Relaxed structures from a DFT study of Fe on W's site beside a vacancy of S in free-standing monolayer 2H-WS2

They can include metastable forms and reference structures, such as a clean host or a free molecule. Learned potentials proposed many of the starting structures, and made any amorphous part.

A slab (FeS71W35, charge +1, net moment 1 μB), relaxed in rev-vdW-DF2:
107
Lattice="19.0394 0 0 -9.5197 16.4886 0 0 0 19" pbc="T T F"
S -0.018 1.792 7.893
S 3.177 1.804 7.896
S 6.346 1.834 7.945
S 12.686 1.836 7.942
S 15.856 1.838 7.909
S -1.59 4.585 7.917
S 1.586 4.576 7.913
S 4.766 4.567 7.938
S 14.273 4.584 7.942
S -3.18 7.327 7.943
S 0 7.329 7.93
S 3.18 7.323 7.936
S 6.354 7.324 7.949
S -4.769 10.076 7.94
S -1.589 10.074 7.936
S 1.589 10.075 7.936
S 4.768 10.073 7.936
S 7.947 10.078 7.938
S 11.104 10.076 7.944
S -6.364 12.821 7.894
S -3.173 12.824 7.926
S 0.001 12.827 7.936
S 3.172 12.824 7.93
S 6.35 12.827 7.912
S 9.547 12.835 7.896
S -4.767 15.59 7.894
S -1.591 15.581 7.94
S 1.584 15.579 7.943
S 4.754 15.573 7.917
S 7.958 15.609 7.893
S 9.517 1.836 7.952
S 7.934 4.579 7.956
S 11.103 4.582 7.956
S 9.522 7.328 7.956
S 12.689 7.329 7.952
S -8.044 15.637 7.976
Fe 18.949 0.052 9.334
W -7.899 13.79 9.437
W -6.373 16.434 9.438
W 9.515 0.001 9.522
W 12.703 0.003 9.512
W -1.572 2.733 9.47
W 1.578 2.713 9.458
W 4.742 2.728 9.51
W 7.928 2.744 9.529
W 11.106 2.747 9.528
W 14.285 2.745 9.51
W 0 5.485 9.495
W 3.173 5.479 9.504
W 6.342 5.489 9.526
W 9.518 5.497 9.534
W 12.694 5.497 9.528
W 15.869 5.486 9.513
W -4.763 8.247 9.522
W -1.586 8.241 9.512
W 1.589 8.238 9.508
W 4.764 8.242 9.516
W 7.937 8.252 9.526
W 11.107 8.251 9.529
W -6.354 11.011 9.512
W -3.179 10.995 9.507
W -0.001 10.993 9.509
W 3.18 10.994 9.508
W 6.361 11.001 9.503
W 9.529 11.018 9.509
W -1.592 13.744 9.507
W 1.59 13.742 9.511
W 4.769 13.747 9.495
W -4.785 13.755 9.479
W 7.959 13.766 9.457
W -3.194 16.486 9.512
W 6.367 16.484 9.47
S 0.04 1.668 10.939
S 8.095 15.62 10.938
S 3.118 1.74 11.042
S 9.572 12.919 11.041
S 6.327 1.822 11.093
S 9.517 1.828 11.104
S 12.705 1.828 11.094
S 15.897 1.814 11.061
S -1.569 4.548 11.071
S 1.578 4.537 11.057
S 4.742 4.559 11.09
S 7.926 4.577 11.106
S 11.108 4.579 11.107
S 14.289 4.572 11.094
S -3.169 7.322 11.09
S 0.003 7.314 11.08
S 3.171 7.315 11.083
S 6.345 7.329 11.098
S 9.519 7.336 11.106
S 12.695 7.333 11.104
S -4.766 10.093 11.089
S -1.59 10.078 11.084
S 1.59 10.075 11.082
S 4.771 10.085 11.083
S 7.943 10.102 11.089
S 11.105 10.099 11.092
S -3.196 12.838 11.069
S -0.003 12.826 11.084
S 3.187 12.829 11.08
S -6.37 12.893 11.06
S 6.38 12.854 11.056
S -4.832 15.559 11.061
S -1.604 15.569 11.089
S 1.594 15.572 11.09
S 4.797 15.574 11.071

A slab (FeS71W35, net moment 2 μB), relaxed in r2SCAN+rVV10:
107
Lattice="19.0199 0 0 -9.5099 16.4717 0 0 0 19" pbc="T T F"
S -0.001 1.745 7.936
S 3.158 1.839 7.928
S 15.861 1.839 7.929
S -1.6 4.571 7.907
S 1.599 4.571 7.907
S 0 7.329 7.946
S 9.51 12.82 7.947
S -7.886 15.53 7.885
S 7.889 15.53 7.889
S -4.73 15.553 7.945
S 4.731 15.553 7.946
S 6.338 1.841 7.971
S 9.51 1.839 7.986
S 12.681 1.841 7.971
S 4.761 4.575 7.972
S 7.926 4.579 7.991
S 11.094 4.579 7.991
S 14.259 4.575 7.973
S -3.176 7.314 7.968
S 3.175 7.314 7.968
S 6.342 7.32 7.986
S 9.51 7.32 7.992
S 12.677 7.32 7.986
S -4.753 10.058 7.977
S -1.586 10.065 7.967
S 1.586 10.065 7.967
S 4.753 10.058 7.977
S 7.925 10.064 7.978
S 11.095 10.064 7.977
S -6.319 12.794 7.953
S -3.161 12.807 7.966
S 0 12.811 7.971
S 3.161 12.807 7.967
S 6.319 12.794 7.954
S -1.578 15.561 7.972
S 1.578 15.561 7.972
Fe -0.002 0.026 9.385
W -1.505 2.76 9.428
W 1.505 2.759 9.427
W 3.166 0.001 9.476
W 6.34 0.006 9.526
W 9.51 0.003 9.541
W 12.68 0.006 9.526
W 15.853 0.002 9.479
W 4.732 2.744 9.521
W 7.917 2.746 9.548
W 11.102 2.746 9.548
W 14.287 2.744 9.522
W -3.156 5.473 9.522
W 0 5.469 9.481
W 3.156 5.472 9.522
W 6.334 5.49 9.548
W 12.686 5.49 9.548
W -4.75 8.229 9.542
W -1.584 8.228 9.522
W 1.584 8.228 9.522
W 4.75 8.229 9.542
W 7.924 8.24 9.55
W 11.096 8.24 9.55
W -6.338 10.983 9.534
W -3.167 10.979 9.534
W 0 10.977 9.531
W 3.167 10.979 9.534
W 6.338 10.983 9.535
W 9.51 10.998 9.529
W -4.75 13.729 9.518
W -1.584 13.728 9.533
W 1.584 13.728 9.533
W 4.75 13.729 9.518
W -7.905 13.75 9.486
W 7.905 13.75 9.486
W 9.51 5.492 9.556
S 3.054 1.833 11.03
S 15.965 1.835 11.032
S -7.968 15.641 10.984
S 7.966 15.642 10.987
S 6.31 1.829 11.096
S 9.51 1.83 11.108
S 12.709 1.829 11.097
S -1.526 4.514 11.054
S 1.526 4.514 11.053
S 4.731 4.562 11.094
S 7.917 4.574 11.114
S 11.102 4.574 11.114
S 14.288 4.563 11.095
S -3.154 7.3 11.092
S 0 7.289 11.068
S 3.153 7.3 11.092
S 6.333 7.322 11.111
S 9.51 7.327 11.115
S 12.686 7.322 11.111
S -4.752 10.067 11.099
S -1.582 10.056 11.091
S 1.582 10.056 11.092
S 4.751 10.067 11.099
S 7.929 10.085 11.101
S 11.091 10.085 11.101
S -6.346 12.834 11.077
S -3.173 12.815 11.092
S 0 12.809 11.095
S 3.173 12.815 11.092
S 6.346 12.834 11.078
S 9.51 12.867 11.054
S -4.772 15.57 11.067
S -1.592 15.559 11.096
S 1.591 15.559 11.097
S 4.771 15.57 11.068

A slab (FeS71W35), relaxed in rev-vdW-DF2:
107
Lattice="19.0394 0 0 -9.5197 16.4886 0 0 0 19" pbc="T T F"
S 3.149 1.849 7.908
S 6.339 1.843 7.947
S 12.701 1.843 7.947
S 15.891 1.849 7.908
S -1.594 4.567 7.894
S 1.593 4.566 7.894
S -3.177 7.319 7.945
S 0 7.339 7.923
S 3.177 7.319 7.945
S -4.762 10.07 7.949
S -1.589 10.079 7.941
S 1.589 10.079 7.941
S 4.762 10.07 7.949
S 7.932 10.067 7.949
S 11.107 10.067 7.949
S -6.34 12.817 7.919
S -3.171 12.825 7.938
S 0 12.83 7.944
S 3.171 12.825 7.938
S 6.34 12.816 7.919
S 9.52 12.81 7.907
S -7.959 15.571 7.885
S -4.758 15.574 7.917
S -1.586 15.582 7.947
S 1.586 15.582 7.947
S 4.758 15.574 7.917
S 7.959 15.571 7.884
S 0 1.672 7.964
S 9.52 1.841 7.963
S 4.76 4.578 7.952
S 7.932 4.581 7.968
S 11.108 4.581 7.968
S 14.279 4.578 7.953
S 6.347 7.323 7.961
S 9.52 7.322 7.967
S 12.693 7.323 7.961
Fe 9.519 16.335 9.3
W -1.49 2.761 9.434
W 1.49 2.76 9.435
W 3.146 0.011 9.459
W 6.332 0.006 9.512
W 9.52 0.004 9.528
W 12.708 0.006 9.512
W 15.894 0.011 9.459
W 4.732 2.744 9.512
W 7.922 2.746 9.538
W 11.117 2.746 9.538
W 14.307 2.744 9.512
W -3.154 5.477 9.515
W 0 5.481 9.476
W 3.154 5.477 9.515
W 6.338 5.493 9.538
W 9.52 5.493 9.545
W 12.702 5.493 9.538
W -4.756 8.239 9.529
W -1.586 8.24 9.51
W 1.586 8.24 9.51
W 4.755 8.239 9.529
W 7.931 8.244 9.536
W 11.108 8.244 9.536
W -6.351 11 9.517
W -3.175 10.995 9.517
W 0 10.994 9.515
W 3.175 10.995 9.517
W 6.351 11 9.517
W 9.52 11 9.511
W -4.769 13.746 9.5
W -1.59 13.746 9.517
W 1.59 13.746 9.517
W 4.769 13.746 9.5
W -7.937 13.762 9.464
W 7.937 13.762 9.464
S -8.064 15.694 10.922
S 8.064 15.693 10.923
S 3.048 1.839 11.038
S 15.992 1.839 11.038
S 6.313 1.826 11.099
S 9.52 1.83 11.109
S 12.727 1.826 11.099
S -1.521 4.525 11.067
S 1.521 4.525 11.068
S 4.733 4.565 11.098
S 7.924 4.576 11.116
S 11.116 4.576 11.116
S 14.306 4.565 11.098
S -3.157 7.311 11.092
S 0 7.306 11.07
S 3.157 7.311 11.092
S 6.338 7.329 11.111
S 9.52 7.332 11.115
S 12.701 7.329 11.111
S -4.762 10.084 11.095
S -1.586 10.073 11.088
S 1.586 10.073 11.088
S 4.762 10.084 11.095
S 7.936 10.092 11.097
S 11.104 10.092 11.097
S -3.185 12.834 11.086
S 0 12.828 11.09
S 3.185 12.834 11.086
S -6.37 12.859 11.072
S 6.37 12.859 11.072
S 9.52 12.866 11.055
S -4.803 15.586 11.062
S -1.601 15.577 11.093
S 1.601 15.577 11.093
S 4.803 15.586 11.062

A slab (FeS71W35, charge -1, net moment 1 μB), relaxed in rev-vdW-DF2:
107
Lattice="19.0394 0 0 -9.5197 16.4886 0 0 0 19" pbc="T T F"
S 3.167 1.848 7.898
S 6.344 1.843 7.945
S 12.697 1.843 7.945
S 15.873 1.848 7.898
S -1.591 4.558 7.902
S 1.592 4.558 7.902
S -3.173 7.317 7.949
S 0 7.331 7.929
S 3.174 7.317 7.949
S -1.587 10.074 7.945
S 1.587 10.074 7.945
S -6.334 12.814 7.923
S -3.166 12.82 7.94
S 0 12.824 7.945
S 3.167 12.82 7.94
S 6.334 12.814 7.923
S 9.52 12.822 7.919
S -7.937 15.563 7.885
S -4.749 15.569 7.913
S -1.583 15.577 7.945
S 1.584 15.577 7.945
S 4.749 15.569 7.913
S 7.936 15.561 7.884
S 0.001 1.622 8.008
S 9.52 1.84 7.962
S 4.762 4.583 7.952
S 7.933 4.583 7.969
S 11.107 4.583 7.969
S 14.279 4.583 7.952
S 6.347 7.327 7.964
S 9.52 7.327 7.97
S 12.694 7.326 7.964
S -4.758 10.068 7.953
S 4.759 10.068 7.953
S 7.932 10.073 7.954
S 11.108 10.073 7.955
Fe 9.518 16.251 9.308
W -1.511 2.738 9.431
W 1.513 2.738 9.431
W 3.175 0.027 9.456
W 6.337 0.002 9.509
W 9.52 0.001 9.526
W 12.703 0.002 9.51
W 15.866 0.026 9.457
W 4.738 2.748 9.509
W 7.925 2.746 9.536
W 11.115 2.746 9.536
W 14.302 2.748 9.509
W -3.152 5.476 9.517
W 0 5.476 9.484
W 3.153 5.476 9.517
W 6.339 5.495 9.538
W 9.52 5.495 9.546
W 12.701 5.495 9.538
W -4.752 8.238 9.532
W -1.583 8.236 9.515
W 1.584 8.236 9.515
W 4.753 8.238 9.532
W 7.931 8.248 9.539
W 11.109 8.248 9.539
W -6.346 10.999 9.521
W -3.171 10.992 9.521
W 0 10.99 9.519
W 3.171 10.992 9.521
W 6.346 10.999 9.521
W 9.52 11.006 9.517
W -4.762 13.744 9.502
W -1.587 13.743 9.518
W 1.588 13.743 9.518
W 4.762 13.743 9.502
W -7.92 13.767 9.472
W 7.92 13.766 9.472
S -8.032 15.685 10.935
S 8.032 15.683 10.935
S 3.067 1.838 11.043
S 15.973 1.838 11.043
S 6.317 1.826 11.095
S 9.52 1.829 11.106
S 12.723 1.826 11.095
S -1.526 4.511 11.067
S 1.527 4.511 11.067
S 4.736 4.567 11.097
S 7.925 4.576 11.115
S 11.115 4.576 11.115
S 14.305 4.566 11.097
S -3.155 7.306 11.096
S 0 7.3 11.076
S 3.155 7.306 11.096
S 6.338 7.33 11.112
S 9.52 7.334 11.116
S 12.702 7.33 11.112
S -4.757 10.081 11.099
S -1.584 10.069 11.093
S 1.585 10.069 11.093
S 4.758 10.081 11.099
S 7.936 10.096 11.1
S 11.105 10.096 11.1
S -3.18 12.832 11.088
S 0 12.825 11.092
S 3.18 12.831 11.088
S -6.36 12.857 11.077
S 6.36 12.856 11.077
S 9.52 12.877 11.057
S -4.793 15.585 11.064
S -1.598 15.575 11.092
S 1.599 15.575 11.092
S 4.794 15.585 11.064

A slab (FeS71W35, charge -2, net moment 4 μB), relaxed in rev-vdW-DF2:
107
Lattice="19.0394 0 0 -9.5197 16.4886 0 0 0 19" pbc="T T F"
S 0 1.783 7.873
S 3.169 1.838 7.892
S 15.87 1.838 7.892
S -1.601 4.586 7.886
S 1.601 4.586 7.887
S 0 7.343 7.931
S -6.342 12.815 7.945
S 6.342 12.815 7.945
S -7.935 15.549 7.891
S 7.935 15.549 7.89
S -4.754 15.565 7.929
S 4.754 15.564 7.929
S 6.343 1.839 7.951
S 9.52 1.837 7.968
S 12.697 1.838 7.951
S 4.763 4.584 7.953
S 7.933 4.583 7.976
S 11.106 4.583 7.976
S 14.277 4.584 7.952
S -3.176 7.329 7.953
S 3.176 7.329 7.953
S 6.347 7.329 7.976
S 9.52 7.329 7.984
S 12.693 7.329 7.976
S -4.76 10.073 7.968
S -1.588 10.079 7.955
S 1.588 10.079 7.955
S 4.76 10.073 7.968
S 7.933 10.074 7.975
S 11.107 10.074 7.975
S -3.17 12.819 7.955
S 0 12.824 7.956
S 3.17 12.819 7.955
S 9.52 12.818 7.953
S -1.585 15.573 7.954
S 1.584 15.573 7.954
Fe 0 0.143 9.408
W -1.515 2.747 9.4
W 1.515 2.747 9.4
W 3.155 0.014 9.463
W 6.338 -0.001 9.518
W 9.52 -0.001 9.534
W 12.701 -0.001 9.518
W 15.885 0.013 9.463
W 4.732 2.747 9.508
W 7.924 2.744 9.541
W 11.115 2.744 9.541
W 14.308 2.746 9.508
W -3.156 5.485 9.513
W 0 5.482 9.474
W 3.156 5.485 9.514
W 6.337 5.493 9.543
W 12.703 5.493 9.543
W -4.75 8.24 9.543
W -1.583 8.24 9.521
W 1.583 8.24 9.521
W 4.75 8.24 9.543
W -6.34 11 9.541
W -3.17 10.992 9.535
W 0 10.991 9.53
W 3.17 10.992 9.535
W 6.339 11 9.541
W 9.52 11 9.544
W -7.933 13.74 9.507
W -4.762 13.741 9.519
W -1.587 13.74 9.53
W 1.587 13.74 9.53
W 4.762 13.741 9.519
W 7.933 13.739 9.507
W 9.52 5.494 9.554
W 7.929 8.245 9.554
W 11.11 8.245 9.554
S 3.057 1.833 11.033
S 15.982 1.833 11.033
S -1.53 4.507 11.049
S 1.53 4.507 11.049
S -8.001 15.661 10.994
S 8.001 15.661 10.993
S 6.31 1.828 11.097
S 9.52 1.828 11.111
S 12.73 1.828 11.097
S 4.73 4.564 11.097
S 7.923 4.573 11.12
S 11.117 4.573 11.12
S 14.31 4.564 11.097
S -3.152 7.307 11.103
S 0 7.296 11.078
S 3.152 7.306 11.103
S 6.335 7.324 11.121
S 9.52 7.329 11.127
S 12.705 7.324 11.121
S -4.753 10.078 11.115
S -1.583 10.068 11.104
S 1.583 10.068 11.104
S 4.753 10.078 11.115
S 7.93 10.088 11.12
S 11.11 10.088 11.12
S -6.352 12.849 11.103
S -3.178 12.831 11.103
S 0 12.825 11.105
S 3.178 12.831 11.103
S 6.352 12.849 11.103
S 9.52 12.857 11.096
S -4.797 15.592 11.07
S -1.598 15.575 11.101
S 1.598 15.575 11.101
S 4.797 15.592 11.069
